Relaxed structures from a DFT study of a Si vacancy near the interface of Si4O5N2 on Si(001)

They can include metastable forms and reference structures, such as a clean host or a free molecule. Learned potentials proposed many of the starting structures, and made any amorphous part.

A periodic cell (H6N22O54Si153), relaxed in r2SCAN:
235
Lattice="11.5491 0 0 0 11.5491 0 -0.5436 -0.5228 28.8671" pbc="T T T"
O 6.702 3.58 0.023
O 10.835 7.484 0.095
O 3.303 11.343 0.307
O 0.379 11.41 0.29
Si 10.279 11.507 0.504
O 5.201 6.037 0.639
Si 4.945 11.289 0.61
Si 2.274 3.59 0.705
Si 4.576 7.533 0.657
Si 5.262 3.452 0.97
Si 9.46 7.222 1.031
Si 2.285 7.575 1.02
Si 1.837 11.374 1.104
Si 9.759 4.898 1.603
O 5.568 8.112 1.808
Si 9.614 2.024 1.889
Si 9.525 9.497 1.953
Si 5.567 1.496 2.09
Si 1.91 5.523 2.081
Si 1.869 1.83 2.244
Si 5.553 5.363 2.166
Si 5.556 9.693 2.285
Si 1.813 9.43 2.351
Si 7.706 5.461 3.184
Si 7.655 1.704 3.277
Si 11.411 5.418 3.284
Si 7.64 9.613 3.4
Si 11.387 1.8 3.451
Si 11.332 9.403 3.486
Si 3.757 1.748 3.597
Si 3.721 5.614 3.579
Si 3.692 9.582 3.713
Si 7.599 7.492 4.586
Si 7.548 3.651 4.698
Si 11.359 7.398 4.711
Si 11.402 11.386 4.786
Si 7.619 11.455 4.814
Si 3.757 3.692 4.922
Si 11.439 3.67 4.853
Si 3.73 7.556 4.902
Si 3.689 -0.086 5.027
Si 9.459 3.681 6.141
Si 1.731 7.5 6.147
Si 5.729 7.512 6.121
Si 9.449 7.495 6.092
Si 1.792 3.672 6.234
Si 5.708 3.67 6.202
Si 1.712 11.414 6.24
Si 5.699 11.408 6.213
Si 9.512 11.418 6.189
Si 5.682 5.618 7.54
Si 9.453 5.609 7.523
Si 1.735 9.445 7.509
Si 5.676 9.442 7.512
Si 9.482 9.444 7.486
Si 1.758 1.764 7.602
Si 5.667 1.757 7.58
Si 9.49 1.779 7.558
Si 1.779 5.618 7.571
Si 3.69 9.457 8.834
Si 3.716 1.741 8.909
Si 7.572 1.749 8.937
Si -0.152 1.77 8.95
Si -0.166 5.623 8.917
Si 3.731 5.628 8.909
Si 7.567 5.623 8.939
Si -0.16 9.475 8.89
Si 7.577 9.473 8.896
Si -0.148 -0.17 10.303
Si 7.555 -0.172 10.311
Si -0.149 3.688 10.288
Si 3.71 3.668 10.252
Si 7.547 3.675 10.272
Si -0.146 7.58 10.267
Si 3.688 7.587 10.253
Si 7.559 7.574 10.278
Si 3.692 11.356 10.255
Si 9.463 3.642 11.617
Si 1.795 3.657 11.632
Si 5.619 3.681 11.628
Si 9.49 7.607 11.629
Si 5.608 7.657 11.612
Si 1.795 -0.179 11.673
Si 5.588 -0.169 11.652
Si 9.483 -0.158 11.681
Si 1.771 7.56 11.656
Si 9.503 5.614 12.844
Si 5.553 5.692 12.852
Si 5.576 1.75 13.017
Si 1.774 5.586 12.963
Si 1.768 1.75 13.053
Si 9.462 1.759 13.059
Si 1.82 9.466 13.085
Si 5.633 9.525 13.114
Si 9.47 9.497 13.081
Si 7.534 5.773 14.043
Si -0.194 5.45 14.258
Si 3.706 5.676 14.318
Si -0.162 1.716 14.445
Si 7.494 1.724 14.386
Si 3.685 1.813 14.447
Si -0.136 9.435 14.416
Si 3.728 9.468 14.536
Si 7.573 9.633 14.52
Si 7.336 3.859 15.292
Si -0.112 7.376 15.544
Si 7.537 7.553 15.586
Si -0.176 -0.217 15.835
Si 3.739 -0.096 15.84
Si -0.252 3.623 15.843
Si 3.618 3.813 15.762
Si 3.734 7.482 15.882
Si 7.628 -0.006 16.077
Si 9.072 3.867 16.756
Si 5.632 4.448 16.811
Si 9.49 7.097 16.779
Si 5.782 6.804 16.94
Si 1.687 6.902 16.963
Si 1.752 0.167 17.068
H 1.747 1.666 17.1
Si 1.708 4.383 17.085
Si 5.583 -0.032 17.337
N 9.285 5.441 17.416
Si 9.686 -0.004 17.508
O 8.307 2.779 17.801
O 5.351 10.123 18.244
O 1.366 7.872 18.267
O 6.045 3.963 18.366
N 9.761 7.647 18.427
N 5.66 1.352 18.466
O 6.277 6.996 18.501
O 9.491 10.259 18.486
O 10.228 1.168 18.57
Si 6.911 2.612 18.635
O 1.972 3.713 18.574
Si 9.685 6.017 18.951
Si 1.833 -0.047 19.416
Si 9.38 8.952 19.433
O 11.116 5.446 19.465
O 3.397 8.687 19.616
Si 4.417 9.954 19.587
N 3.555 -0.086 19.657
Si 1.787 8.39 19.736
Si 4.543 1.336 19.822
Si 7.121 7.081 19.88
N 1.031 1.496 20.001
N 7.787 8.683 20.019
Si 10.85 1.351 20.08
O 7.426 2.333 20.14
Si 1.911 3.047 20.055
N 8.46 5.928 20.123
N 1.174 10.006 20.148
N 3.474 2.537 20.598
O 1.329 7.106 20.712
O 7.554 -0.283 20.838
Si 0.419 5.703 20.827
O 10.347 9.032 20.792
O 5.407 9.724 20.846
O 10.54 -0.001 20.891
H 6.121 6.856 20.924
O 10.182 2.507 21.023
O 1.308 4.304 20.995
Si 7.013 9.761 21.083
Si -0.159 10.223 21.226
Si 7.06 1.208 21.271
N 5.376 1.2 21.384
Si 8.972 5.641 21.729
N 10.707 5.856 22.026
H 2.931 0.508 22.114
Si 3.871 1.63 22.094
O 8.587 4.16 22.257
Si 9.257 2.694 22.37
O 8.008 1.654 22.509
O 8.037 6.681 22.558
O 7.325 9.28 22.617
O 0.37 10.5 22.752
O 5.575 7.496 23.327
Si 7.183 7.822 23.305
O 3.879 2.086 23.669
O 10.108 2.551 23.744
Si 10.909 6.171 23.705
H 1.194 4.722 23.77
O 10.765 7.773 23.989
H 7.014 4.412 24.242
Si 0.859 10.987 24.246
N 0.774 5.444 24.341
O 3.13 8.148 24.314
O 2.386 -0.01 24.359
O 9.598 5.562 24.462
Si 4.617 7.582 24.628
O -0.024 0.671 24.843
Si 3.479 1.051 24.898
N 7.753 7.705 24.921
Si 10.345 1.756 25.144
N 7.058 4.897 25.131
N 0.79 9.531 25.145
O 4.806 0.226 25.348
O 4.521 6.07 25.27
Si 8.327 6.066 25.318
Si 10.825 8.774 25.271
O 9.713 9.937 25.353
Si 2.102 8.53 25.541
O 9.036 0.91 25.589
N 5.296 8.63 25.804
Si 5.64 5.189 26.04
Si 1.225 5.558 26.003
N 7.219 10.474 25.997
Si 6.985 8.762 26.052
O 2.933 1.922 26.157
O 1.715 7.093 26.192
Si 8.833 10.99 26.232
O 10.606 2.798 26.363
O 2.38 4.489 26.423
Si 5.853 -0.186 26.527
N 4.947 3.655 26.501
O 10.755 7.91 26.616
O 2.885 9.379 26.663
N 8.775 6.109 26.945
O 6.48 1.276 27.006
Si 3.276 3.283 26.996
N -0.097 5.289 27.065
Si 4.38 9.096 27.173
Si 6.002 2.719 27.372
O 6.209 5.925 27.369
Si 10.356 6.558 27.405
O 7.337 8.294 27.569
Si 10.963 3.736 27.669
N 5.054 10.553 27.834
O 9.193 10.995 27.816
Si 7.529 6.707 27.988
O 4.351 7.868 28.197
O 0.706 2.966 28.297
H 1.204 7.232 28.53
N 3.313 3.006 28.72
O 9.858 3.961 28.849

A periodic cell (H6N22O54Si153, charge +2), relaxed in r2SCAN:
235
Lattice="11.5491 0 0 0 11.5491 0 -0.5436 -0.5228 28.8671" pbc="T T T"
O 10.354 4.572 0.046
Si 8.848 8.067 0.119
O 0.374 11.437 0.333
O 3.293 11.351 0.378
Si 10.284 0.081 0.467
O 5.222 6.025 0.52
Si 4.563 7.503 0.639
Si 4.936 11.274 0.648
Si 5.186 3.268 0.694
Si 2.177 3.525 0.679
Si 2.259 7.517 0.996
Si 1.823 11.36 1.135
Si 9.844 4.405 1.642
Si 9.376 9.7 1.817
Si 5.584 5.189 1.935
O 5.491 8.044 1.868
Si 9.647 1.969 1.963
Si 5.546 1.493 2.102
Si 1.921 5.463 2.062
Si 1.862 1.808 2.3
Si 1.77 9.366 2.333
Si 5.486 9.634 2.314
Si 7.739 5.412 2.962
Si 11.44 5.353 3.237
Si 7.631 1.689 3.269
Si 11.223 9.346 3.346
Si 7.583 9.635 3.374
Si 11.413 1.742 3.516
Si 3.799 5.513 3.47
Si 3.765 1.703 3.613
Si 3.618 9.53 3.725
Si 7.631 7.454 4.463
Si 7.602 3.667 4.617
Si 11.334 7.354 4.628
Si 3.75 7.458 4.833
Si 11.356 11.279 4.758
Si 7.588 11.443 4.813
Si 11.447 3.646 4.864
Si 3.775 3.661 4.904
Si 3.666 11.407 5.038
Si 5.755 7.478 6.037
Si 9.44 7.466 6.029
Si 5.748 3.676 6.143
Si 9.465 3.667 6.122
Si 1.727 7.456 6.062
Si 1.815 3.658 6.218
Si 1.672 11.364 6.216
Si 5.681 11.39 6.209
Si 9.485 11.39 6.175
Si 9.476 9.404 7.447
Si 5.678 1.761 7.541
Si 9.488 1.759 7.532
Si 1.782 5.603 7.54
Si 5.695 5.61 7.496
Si 9.456 5.597 7.489
Si 1.749 9.384 7.468
Si 5.689 9.4 7.467
Si 1.751 1.732 7.567
Si -0.16 9.449 8.846
Si 3.703 9.43 8.794
Si 3.719 1.734 8.866
Si 7.574 1.736 8.912
Si -0.155 1.761 8.921
Si -0.165 5.618 8.884
Si 3.742 5.628 8.868
Si 7.572 5.617 8.908
Si 7.578 9.449 8.866
Si 3.707 3.663 10.213
Si 7.549 3.668 10.24
Si -0.137 7.564 10.24
Si 3.7 7.571 10.229
Si 3.708 11.342 10.214
Si -0.142 3.681 10.256
Si 7.564 7.558 10.255
Si -0.136 11.359 10.259
Si 7.561 11.361 10.276
Si 1.802 -0.183 11.638
Si 5.597 -0.176 11.625
Si 9.493 -0.165 11.643
Si 9.467 3.642 11.589
Si 1.799 3.66 11.607
Si 5.619 3.678 11.597
Si 1.78 7.561 11.632
Si 9.495 7.606 11.607
Si 5.616 7.653 11.595
Si 9.514 5.612 12.819
Si 5.553 5.686 12.828
Si 1.782 5.59 12.937
Si 1.778 1.747 13.024
Si 5.583 1.751 12.988
Si 9.476 1.751 13.024
Si 1.832 9.466 13.062
Si 5.642 9.524 13.092
Si 9.482 9.499 13.055
Si 7.543 5.779 14.026
Si -0.184 5.46 14.248
Si 3.709 5.683 14.308
Si -0.154 1.72 14.43
Si 7.506 1.726 14.366
Si 3.691 1.813 14.431
Si -0.129 9.444 14.404
Si 3.737 9.476 14.522
Si 7.583 9.641 14.504
Si 7.347 3.864 15.269
Si -0.099 7.384 15.536
Si 7.55 7.56 15.564
Si 3.63 3.817 15.742
Si -0.159 -0.209 15.823
Si 3.746 -0.091 15.832
Si -0.233 3.634 15.825
Si 3.749 7.492 15.869
Si 7.638 0.002 16.064
Si 9.08 3.88 16.756
Si 5.647 4.463 16.797
Si 9.498 7.106 16.788
Si 5.801 6.824 16.941
Si 1.699 6.922 16.969
Si 1.763 0.17 17.075
H 1.751 1.67 17.075
Si 1.727 4.392 17.09
Si 5.59 -0.021 17.344
N 9.287 5.45 17.415
Si 9.705 0.009 17.516
O 8.311 2.781 17.772
O 5.362 10.135 18.238
O 6.064 3.977 18.34
O 1.386 7.904 18.257
N 9.758 7.662 18.423
N 5.665 1.368 18.452
O 6.305 7.021 18.488
O 9.502 10.266 18.473
O 10.243 1.18 18.566
Si 6.92 2.621 18.627
O 1.996 3.712 18.562
Si 9.681 6.033 18.965
Si 1.847 -0.034 19.434
Si 9.389 8.97 19.444
O 11.119 5.465 19.453
N 3.571 -0.072 19.646
O 3.414 8.702 19.612
Si 4.436 9.968 19.595
Si 1.804 8.408 19.742
Si 4.555 1.352 19.825
Si 7.122 7.112 19.894
N 1.045 1.51 19.993
N 7.797 8.709 20.031
Si 10.864 1.369 20.086
O 7.439 2.352 20.125
Si 1.928 3.06 20.059
N 8.457 5.96 20.135
N 1.192 10.022 20.162
N 3.488 2.546 20.603
O 1.34 7.118 20.696
O 7.579 -0.257 20.83
Si 0.422 5.72 20.822
O 10.365 9.053 20.789
O 10.562 0.017 20.898
H 6.102 6.887 20.918
O 5.429 9.748 20.851
O 10.191 2.536 21.005
O 1.313 4.321 20.976
Si 7.036 9.791 21.106
Si -0.142 10.241 21.25
Si 7.081 1.23 21.269
N 5.396 1.212 21.372
Si 8.969 5.692 21.751
N 10.716 5.885 22.018
H 2.948 0.51 22.112
Si 3.895 1.629 22.105
O 8.59 4.199 22.248
Si 9.271 2.736 22.359
O 8.028 1.691 22.498
O 8.037 6.756 22.566
O 7.363 9.339 22.644
O 0.38 10.516 22.78
O 5.603 7.598 23.396
Si 7.212 7.897 23.37
O 3.93 2.056 23.68
O 10.143 2.595 23.721
Si 10.896 6.243 23.693
H 1.133 4.763 23.864
O 10.755 7.86 23.893
H 6.987 4.4 24.078
Si 0.874 11.005 24.279
O 2.417 -0.031 24.386
N 0.735 5.525 24.401
O 9.569 5.63 24.41
O 3.165 8.231 24.404
Si 4.638 7.603 24.693
O -0.01 0.706 24.86
Si 3.501 1.053 24.928
N 6.945 4.952 24.924
N 7.791 7.743 24.994
Si 10.338 1.786 25.117
O 4.41 6.047 25.172
Si 8.245 6.04 25.248
Si 10.79 8.788 25.228
N 0.768 9.547 25.199
O 9.701 9.964 25.389
O 4.824 0.295 25.493
O 9.016 0.939 25.508
Si 2.102 8.572 25.605
Si 5.532 5.112 25.884
N 5.365 8.569 25.942
O 2.843 1.959 26.099
Si 1.199 5.607 26.061
N 7.209 10.513 26.123
Si 7.062 8.76 26.205
Si 8.819 11.054 26.216
O 1.703 7.139 26.278
O 10.534 2.836 26.36
O 2.318 4.502 26.454
O 10.637 7.778 26.468
N 4.926 3.654 26.596
Si 5.9 -0.042 26.682
O 2.898 9.431 26.718
Si 3.265 3.287 26.944
N 8.736 5.826 26.867
O 6.127 6.011 27.117
O 6.492 1.382 27.248
N -0.107 5.299 27.174
Si 4.398 9.143 27.211
Si 10.233 6.492 27.343
Si 6.015 2.877 27.733
Si 10.893 3.737 27.674
O 7.684 8.41 27.701
O 9.254 -0.382 27.792
N 5.073 10.577 27.922
Si 7.44 5.535 27.961
O 7.243 3.892 28.115
O 4.335 7.961 28.293
O 0.492 2.854 28.398
H 1.053 7.192 28.567
N 3.124 2.94 28.671
O 9.907 7.102 28.823

A periodic cell (H6N22O54Si153, charge +2), relaxed in r2SCAN:
235
Lattice="11.5491 0 0 0 11.5491 0 -0.5436 -0.5228 28.8671" pbc="T T T"
O 6.623 3.518 0.015
O 10.854 7.15 0.076
O 3.308 11.39 0.33
O 0.381 11.472 0.326
Si 10.285 0.039 0.55
Si 4.956 11.313 0.612
O 5.164 6.054 0.65
Si 4.566 7.562 0.663
Si 2.236 3.614 0.761
Si 5.234 3.443 0.913
Si 9.439 7.239 0.986
Si 2.267 7.612 1.033
Si 1.845 11.411 1.128
O 9.558 3.691 1.533
O 5.547 8.127 1.831
Si 9.612 2.068 2.022
Si 9.546 9.522 1.951
Si 5.537 1.521 2.113
Si 1.833 5.574 2.108
Si 5.445 5.347 2.166
Si 1.867 1.856 2.294
Si 9.453 5.219 2.255
Si 5.544 9.71 2.302
Si 1.812 9.464 2.375
Si 7.59 1.758 3.327
Si 7.456 5.57 3.438
Si 7.635 9.645 3.401
Si 11.42 1.866 3.538
Si 11.428 5.546 3.49
Si 11.333 9.447 3.513
Si 3.756 1.787 3.635
Si 3.647 5.641 3.61
Si 3.686 9.61 3.738
Si 7.544 7.604 4.708
Si 7.61 -0.069 4.833
Si 7.491 3.659 4.81
Si 11.37 7.51 4.838
Si 11.383 11.421 4.823
Si 3.705 7.587 4.936
Si 3.724 3.724 4.965
Si 11.43 3.719 4.955
Si 3.68 -0.063 5.053
Si 9.491 -0.096 6.22
Si 9.433 3.713 6.207
Si 9.428 7.547 6.163
Si 1.741 7.561 6.229
Si 5.676 7.566 6.195
Si 5.686 11.435 6.237
Si 1.702 -0.1 6.268
Si 1.789 3.706 6.308
Si 5.652 3.692 6.279
Si 9.46 9.491 7.535
Si 1.745 1.785 7.645
Si 5.638 1.768 7.623
Si 9.469 1.802 7.599
Si 9.434 5.647 7.57
Si 1.769 5.657 7.624
Si 5.656 5.652 7.589
Si 1.734 9.497 7.567
Si 5.644 9.489 7.566
Si 3.696 1.751 8.949
Si 3.676 9.5 8.89
Si 7.554 9.504 8.931
Si 11.371 9.51 8.923
Si 7.55 1.767 8.965
Si 11.377 1.788 8.98
Si 7.548 5.65 8.973
Si 3.716 5.657 8.955
Si 11.367 5.651 8.951
Si 3.673 -0.167 10.304
Si -0.164 -0.146 10.333
Si 7.535 -0.148 10.339
Si -0.163 3.709 10.307
Si 3.694 3.685 10.274
Si 7.53 3.695 10.287
Si -0.16 7.606 10.288
Si 3.675 7.612 10.286
Si 7.541 7.598 10.3
Si 1.78 3.666 11.646
Si 5.607 3.691 11.638
Si 9.445 3.653 11.625
Si 9.473 7.626 11.643
Si 5.597 7.674 11.634
Si 1.772 -0.163 11.701
Si 5.575 -0.155 11.677
Si 9.464 -0.143 11.697
Si 1.756 7.577 11.674
Si 9.485 5.625 12.842
Si 5.538 5.699 12.852
Si 5.566 1.766 13.022
Si 1.759 5.595 12.963
Si 1.753 1.763 13.066
Si 9.447 1.771 13.062
Si 1.806 9.476 13.097
Si 5.621 9.537 13.127
Si 9.453 9.51 13.089
Si 7.519 5.777 14.046
Si -0.211 5.44 14.25
Si 3.693 5.676 14.312
Si -0.181 1.715 14.445
Si 7.482 1.727 14.386
Si 3.679 1.818 14.444
Si -0.152 9.433 14.415
Si 3.715 9.472 14.538
Si 7.559 9.64 14.527
Si 7.316 3.858 15.283
Si -0.127 7.367 15.522
Si 7.513 7.558 15.58
Si 3.61 3.81 15.748
Si -0.187 -0.222 15.821
Si 3.739 -0.091 15.827
Si -0.266 3.616 15.835
Si 3.724 7.481 15.865
Si 7.618 -0.001 16.069
Si 9.054 3.849 16.746
Si 9.471 7.08 16.75
Si 5.618 4.451 16.803
Si 5.76 6.806 16.935
Si 1.68 6.87 16.92
Si 1.748 0.194 17.026
H 1.729 1.692 17.035
Si 1.701 4.367 17.066
Si 5.577 -0.031 17.331
N 9.258 5.427 17.386
Si 9.673 -0.025 17.489
O 8.296 2.764 17.796
O 1.368 7.829 18.223
O 5.359 10.119 18.225
O 6.036 3.966 18.352
N 9.742 7.628 18.39
N 5.646 1.352 18.454
O 6.237 6.995 18.498
O 9.46 10.234 18.451
O 10.219 1.114 18.571
Si 6.893 2.612 18.627
O 1.979 3.703 18.551
Si 9.661 6.004 18.92
Si 1.836 -0.051 19.355
O 11.092 5.43 19.427
Si 9.361 8.929 19.394
N 3.55 -0.102 19.629
O 3.411 8.663 19.574
Si 4.419 9.941 19.564
Si 1.802 8.368 19.673
Si 4.528 1.324 19.81
Si 7.097 7.076 19.866
N 1.032 1.482 19.961
Si 1.903 3.036 20.032
N 7.775 8.672 19.998
N 1.169 9.982 20.016
Si 10.859 1.306 20.068
O 7.387 2.345 20.139
N 8.436 5.923 20.094
N 3.462 2.525 20.591
O 1.333 7.095 20.671
O 10.35 8.995 20.728
O 7.549 -0.282 20.803
Si 0.41 5.699 20.774
O 5.403 9.713 20.83
O 10.147 2.481 20.943
H 6.117 6.851 20.93
O 10.615 -0.025 20.951
O 1.291 4.302 20.957
Si 7.011 9.761 21.056
Si -0.117 10.147 21.142
Si 7.032 1.198 21.252
N 5.351 1.166 21.374
Si 8.968 5.643 21.688
N 10.7 5.903 21.977
H 2.88 0.499 22.085
Si 3.846 1.601 22.081
O 8.606 4.162 22.226
Si 9.235 2.678 22.288
O 7.983 1.653 22.484
O 8.062 6.672 22.563
O 7.344 9.289 22.591
O 0.55 10.209 22.631
O 5.617 7.497 23.339
Si 7.221 7.839 23.29
O 10.133 2.504 23.625
H 1.622 5.744 23.575
Si 10.879 6.266 23.638
O 3.875 2.009 23.674
O 10.629 7.851 23.951
Si 0.969 10.785 24.093
H 6.957 4.454 24.16
N 0.853 5.675 24.235
O 2.455 -0.151 24.342
O 3.18 8.163 24.32
O -0.03 0.441 24.462
O 9.664 5.556 24.463
Si 4.67 7.593 24.638
Si 3.53 0.936 24.879
Si 10.517 1.608 24.898
N 7.809 7.731 24.905
N 7.012 4.97 25.03
N 0.83 9.421 25.134
O 4.858 0.131 25.327
O 4.477 6.075 25.261
Si 8.332 6.063 25.25
Si 10.833 8.735 25.303
O 9.777 9.918 25.535
Si 2.191 8.53 25.574
O 9.246 0.944 25.65
N 5.359 8.627 25.824
O -0.265 2.596 25.95
Si 1.274 5.688 25.876
Si 5.618 5.186 26.012
Si 7.054 8.796 26.041
N 7.281 10.514 26.023
O 2.995 1.787 26.179
O 1.975 7.054 26.3
Si 8.886 11.043 26.295
O 2.027 4.152 26.429
N 4.921 3.688 26.516
Si 5.903 -0.139 26.552
O 10.839 7.767 26.597
O 2.944 9.421 26.673
N -0.057 5.242 26.851
N 8.762 6.027 26.897
O 6.454 1.315 27
Si 3.364 3.151 26.99
Si 0.364 3.617 26.975
Si 4.443 9.119 27.184
Si 6.301 2.891 27.288
O 6.189 5.967 27.327
Si 10.344 6.411 27.343
O 7.425 8.288 27.548
O 9.162 -0.441 27.894
Si 7.536 6.687 27.925
N 5.101 10.568 27.864
O 4.37 7.895 28.215
O 0.559 2.97 28.411
H 1.141 7.271 28.56
N 3.236 3.007 28.719

A periodic cell (H6N22O54Si153, charge +1, net moment 1 μB), relaxed in r2SCAN:
235
Lattice="11.5491 0 0 0 11.5491 0 -0.5436 -0.5228 28.8671" pbc="T T T"
O 10.564 7.055 0.323
O 0.38 11.403 0.278
O 3.3 11.36 0.297
Si 10.292 11.477 0.479
Si 2.369 3.558 0.645
O 5.105 6.061 0.577
Si 4.529 7.57 0.617
Si 4.947 11.293 0.567
Si 5.375 3.446 0.834
Si 2.243 7.608 1.005
Si 9.094 7.312 1.113
Si 1.846 11.382 1.089
Si 10.101 4.166 1.518
O 5.527 8.124 1.787
Si 5.593 1.521 2.029
Si 9.653 1.818 1.989
Si 5.555 5.379 2.049
Si 2.004 5.512 2.005
Si 9.49 9.569 1.951
Si 1.919 1.84 2.223
Si 5.522 9.714 2.245
Si 1.811 9.451 2.35
Si 7.721 5.821 2.974
Si -0.021 5.372 3.207
Si 7.63 1.781 3.274
Si 7.598 9.741 3.375
Si -0.066 1.778 3.494
Si 11.324 9.407 3.459
Si 3.814 1.768 3.567
Si 3.782 5.637 3.552
Si 3.694 9.611 3.705
Si 7.688 3.832 4.539
Si 7.584 7.652 4.597
Si 11.352 7.388 4.651
Si 7.619 0 4.826
Si -0.051 3.683 4.846
Si 11.419 11.358 4.806
Si 3.813 3.719 4.88
Si 3.738 7.58 4.873
Si 3.71 -0.052 5.008
Si 9.506 3.746 6.101
Si 5.802 3.78 6.1
Si 1.736 7.507 6.106
Si 9.463 7.534 6.063
Si 5.72 7.577 6.117
Si 5.706 -0.083 6.21
Si 9.522 -0.091 6.183
Si 1.863 3.704 6.216
Si 1.744 11.432 6.234
Si 9.51 1.833 7.529
Si 5.726 1.852 7.516
Si 5.714 5.672 7.513
Si 9.475 5.657 7.503
Si 1.75 9.454 7.484
Si 5.694 9.5 7.508
Si 9.504 9.479 7.472
Si 1.785 1.796 7.581
Si 1.802 5.646 7.551
Si 3.706 9.487 8.818
Si -0.129 1.817 8.924
Si 3.762 1.804 8.862
Si 7.599 1.796 8.914
Si -0.142 5.659 8.897
Si 3.759 5.664 8.884
Si 7.591 5.66 8.922
Si -0.137 9.506 8.873
Si 7.6 9.504 8.883
Si 3.725 -0.144 10.216
Si 3.732 3.708 10.233
Si 3.714 7.617 10.238
Si -0.128 -0.131 10.276
Si 7.58 -0.133 10.287
Si -0.13 3.726 10.272
Si 7.569 3.713 10.258
Si -0.124 7.612 10.251
Si 7.582 7.605 10.266
Si 1.822 -0.138 11.641
Si 5.613 -0.14 11.63
Si 1.816 3.69 11.614
Si 5.639 3.711 11.613
Si 9.483 3.674 11.604
Si 1.794 7.588 11.638
Si 9.513 7.635 11.616
Si 5.632 7.682 11.6
Si 9.507 -0.126 11.661
Si 9.524 5.643 12.834
Si 5.571 5.718 12.843
Si 1.787 1.781 13.034
Si 5.596 1.778 13.001
Si 9.482 1.787 13.043
Si 1.793 5.616 12.951
Si 1.844 9.5 13.059
Si 9.491 9.526 13.064
Si 5.654 9.551 13.098
Si 7.554 5.795 14.033
Si -0.174 5.472 14.249
Si 3.722 5.699 14.31
Si -0.143 1.737 14.429
Si 7.513 1.745 14.372
Si 3.703 1.836 14.432
Si -0.114 9.459 14.398
Si 3.746 9.49 14.519
Si 7.594 9.652 14.508
Si 7.357 3.88 15.281
Si -0.094 7.398 15.535
Si 7.559 7.569 15.58
Si -0.162 -0.196 15.819
Si 3.748 -0.075 15.825
Si -0.234 3.64 15.832
Si 3.632 3.832 15.751
Si 3.751 7.503 15.875
Si 7.641 0.011 16.064
Si 9.09 3.876 16.754
Si 5.649 4.465 16.798
Si 9.51 7.102 16.777
Si 5.802 6.822 16.934
Si 1.703 6.914 16.958
Si 1.762 0.18 17.057
H 1.76 1.679 17.089
Si 1.722 4.396 17.084
Si 5.591 -0.019 17.324
N 9.315 5.445 17.419
Si 9.696 0.001 17.499
O 8.318 2.782 17.786
O 5.362 10.131 18.219
O 6.061 3.974 18.347
O 1.376 7.862 18.271
N 5.665 1.364 18.448
N 9.774 7.654 18.418
O 6.3 6.999 18.492
O 9.497 10.259 18.466
O 10.235 1.155 18.574
Si 6.919 2.619 18.622
O 1.975 3.728 18.573
Si 9.704 6.03 18.96
Si 1.84 -0.044 19.408
Si 9.386 8.958 19.422
O 11.123 5.468 19.504
N 3.564 -0.082 19.627
O 3.413 8.689 19.594
Si 4.429 9.96 19.566
Si 1.806 8.39 19.736
Si 4.546 1.342 19.807
Si 7.135 7.091 19.88
N 1.039 1.499 19.988
N 7.795 8.694 20.01
Si 10.862 1.34 20.083
O 7.425 2.338 20.128
Si 1.914 3.054 20.054
N 8.48 5.95 20.132
N 1.19 10.006 20.138
N 3.473 2.53 20.591
O 1.347 7.117 20.727
O 7.567 -0.277 20.83
O 10.357 9.026 20.774
O 5.415 9.733 20.826
O 10.582 -0.002 20.926
Si 0.433 5.718 20.865
H 6.13 6.865 20.919
O 10.178 2.503 20.999
O 1.312 4.307 21.004
Si 7.02 9.769 21.077
Si -0.14 10.198 21.227
Si 7.056 1.21 21.259
N 5.374 1.191 21.366
Si 8.99 5.661 21.741
H 2.93 0.465 22.08
Si 3.861 1.598 22.08
N 10.726 5.882 22.083
O 8.605 4.17 22.237
Si 9.252 2.695 22.342
O 7.997 1.667 22.496
O 8.051 6.697 22.567
O 7.32 9.284 22.611
O 0.383 10.371 22.767
O 5.564 7.505 23.315
Si 7.173 7.828 23.305
O 3.844 2.037 23.653
O 10.114 2.524 23.707
Si 10.895 6.1 23.789
H 1.148 4.6 23.866
H 7 4.425 24.172
O 10.754 7.656 24.256
O 3.083 8.139 24.317
Si 0.84 10.894 24.257
O 2.358 -0.076 24.369
N 0.754 5.354 24.413
O 9.556 5.474 24.483
Si 4.582 7.569 24.6
O -0.065 0.585 24.785
Si 3.454 1.005 24.889
N 7.756 7.721 24.922
N 6.976 4.992 25.009
Si 10.343 1.693 25.078
O 4.429 6.057 25.215
N 0.742 9.486 25.239
O 4.778 0.179 25.334
Si 8.284 6.057 25.294
Si 10.804 8.699 25.502
O 9.692 9.864 25.522
O 9.03 0.885 25.572
Si 2.076 8.492 25.563
N 5.276 8.611 25.777
Si 5.566 5.158 25.953
Si 6.961 8.775 26.031
N 7.184 10.482 26.008
O 2.917 1.904 26.13
Si 1.228 5.513 26.06
O 1.667 7.065 26.233
O 10.694 2.727 26.287
Si 8.785 10.992 26.256
Si 5.824 -0.145 26.543
N 4.992 3.628 26.465
O 2.377 4.456 26.5
O 2.86 9.352 26.673
Si 3.379 3.247 26.948
O 10.7 7.887 26.919
N 8.707 6.06 26.958
O 6.382 1.251 27.107
N -0.122 5.242 27.141
Si 4.37 9.095 27.136
Si 6.383 2.866 27.222
O 6.107 5.964 27.275
Si 10.261 6.442 27.548
Si -0.5 3.621 27.584
O 7.309 8.29 27.559
N 5.035 10.528 27.822
O 9.133 -0.48 27.853
Si 7.412 6.688 27.909
O 4.346 7.88 28.175
O 0.751 2.876 28.288
H 1.044 7.268 28.565
N 3.372 2.961 28.684
O 6.219 3.125 28.826
O 9.901 3.698 28.78
